Relaxed surfaces of HfSnRh2 (I4/mmm)

Miller indices refer to the conventional cell with roughly a = 4.3 Å, c = 7.4 Å. A slab's termination, or an adsorbate's site, needn't be the most stable one. Unless it was free, the lattice is the bulk crystal's, which may come from another functional.

A (112) slab (4 Hf, 8 Rh and 4 Sn atoms), relaxed in RPBE:
16
Lattice="4.8295 0 0 0 6.0987 0 0 0 22.0939" pbc="T T F"
Sn 0.307 3.049 7.264
Hf 0.338 0 7.623
Rh 2.729 1.571 7.654
Rh 2.729 4.527 7.654
Rh 0.433 1.538 9.814
Hf 2.923 3.049 9.848
Rh 0.433 4.56 9.814
Sn 2.883 0 9.861
Hf 0.96 0 12.246
Sn 1 3.049 12.233
Rh 3.45 1.511 12.28
Rh 3.45 4.588 12.28
Rh 1.154 1.478 14.44
Rh 1.154 4.621 14.44
Hf 3.545 3.049 14.471
Sn 3.577 0 14.83

A (112) slab with C added as an adsorbate (1 C, 8 Hf, 16 Rh and 8 Sn atoms), relaxed in RPBE with the first 16 atoms held:
33
Lattice="4.8295 6.0987 0 -4.8295 6.0987 0 0 0 22.0939" pbc="T T F"
Sn 0.307 3.049 6.014
Sn 0.307 9.148 6.014
Rh -2.1 4.527 6.404
Rh 2.729 4.527 6.404
Hf -4.491 6.099 6.373
Hf 0.338 6.099 6.373
Rh -2.1 7.67 6.404
Rh 2.729 7.67 6.404
Rh 0.433 1.538 8.564
Hf -1.907 3.049 8.598
Rh 0.433 4.56 8.564
Sn -1.946 6.099 8.611
Sn 2.883 6.099 8.611
Rh 0.433 7.637 8.564
Hf -1.907 9.148 8.598
Rh 0.433 10.659 8.564
Sn 1.002 3.049 10.979
Rh -1.386 4.578 11.028
Rh 3.422 4.601 10.989
Hf -3.905 6.072 10.976
Hf 0.924 6.125 10.976
Rh -1.407 7.596 10.989
Rh 3.443 7.62 11.028
Sn 0.967 9.148 11.006
Rh 1.216 4.715 13.184
Rh -3.613 7.483 13.184
Hf -1.076 3.049 13.273
Hf -1.411 9.148 13.258
Rh -3.441 4.468 13.367
Rh 1.389 7.73 13.367
Sn -1.17 6.105 13.559
Sn 3.66 6.093 13.559
C 0.462 9.148 14.31

A (112) slab with C added as an adsorbate (1 C, 8 Hf, 16 Rh and 8 Sn atoms), relaxed in RPBE with the first 16 atoms held:
33
Lattice="4.8295 6.0987 0 -4.8295 6.0987 0 0 0 22.0939" pbc="T T F"
Sn 0.307 3.049 6.014
Sn 0.307 9.148 6.014
Rh -2.1 4.527 6.404
Rh 2.729 4.527 6.404
Hf -4.491 6.099 6.373
Hf 0.338 6.099 6.373
Rh -2.1 7.67 6.404
Rh 2.729 7.67 6.404
Rh 0.433 1.538 8.564
Hf -1.907 3.049 8.598
Rh 0.433 4.56 8.564
Sn -1.946 6.099 8.611
Sn 2.883 6.099 8.611
Rh 0.433 7.637 8.564
Hf -1.907 9.148 8.598
Rh 0.433 10.659 8.564
Rh -1.447 4.586 11.013
Rh 3.438 4.587 10.987
Hf -3.904 6.135 11.006
Hf 0.926 6.062 11.006
Rh -1.391 7.611 10.987
Rh 3.383 7.611 11.013
Sn 0.944 9.148 10.973
Sn 0.972 3.049 11.055
Rh 0.925 7.489 13.198
Hf -1.304 9.148 13.246
Rh 0.925 10.807 13.198
Hf -1.616 3.049 13.251
Rh 0.74 1.635 13.48
Rh 0.74 4.463 13.48
Sn -1.526 6.106 13.533
Sn 3.304 6.091 13.533
C 1.683 3.049 14.378
